Relaxed point defects in Ta4Zr4N11 (C2/m)

Each is one defect in a periodic cell, named by the atoms that it adds and removes. Nearby atoms may have rearranged, and its site needn't be the most stable one. Unless it was free, the lattice is the bulk crystal's, which may come from another functional.

One interstitial He atom (HeN11Ta4Zr4), relaxed in r2SCAN with the lattice free:
20
Lattice="-0.8117 0 5.2874 -5.1648 -4.8124 -0.1212 -1.6234 -9.6248 10.5749" pbc="T T T"
N -2.841 -3.431 1.589
Ta -4.111 -4.824 2.553
N -0.436 -1.478 2.702
Zr -1.758 -2.969 3.528
N -3.122 -4.824 4.183
N -0.842 -3.458 5.345
Ta -2.378 -4.824 6.128
N -3.653 -6.217 6.876
Zr -5.09 -7.782 7.041
N -1.247 -4.824 7.989
Zr -2.57 -6.678 8.816
N -4.007 -8.244 8.98
Ta -5.282 -9.636 9.729
He -1.654 -9.636 10.629
N -1.653 -6.19 10.633
N -4.538 -9.636 11.673
Zr -5.902 -11.491 12.328
Ta -3.549 -9.636 13.303
N -2.059 -8.17 13.276
N -4.819 -11.029 14.268
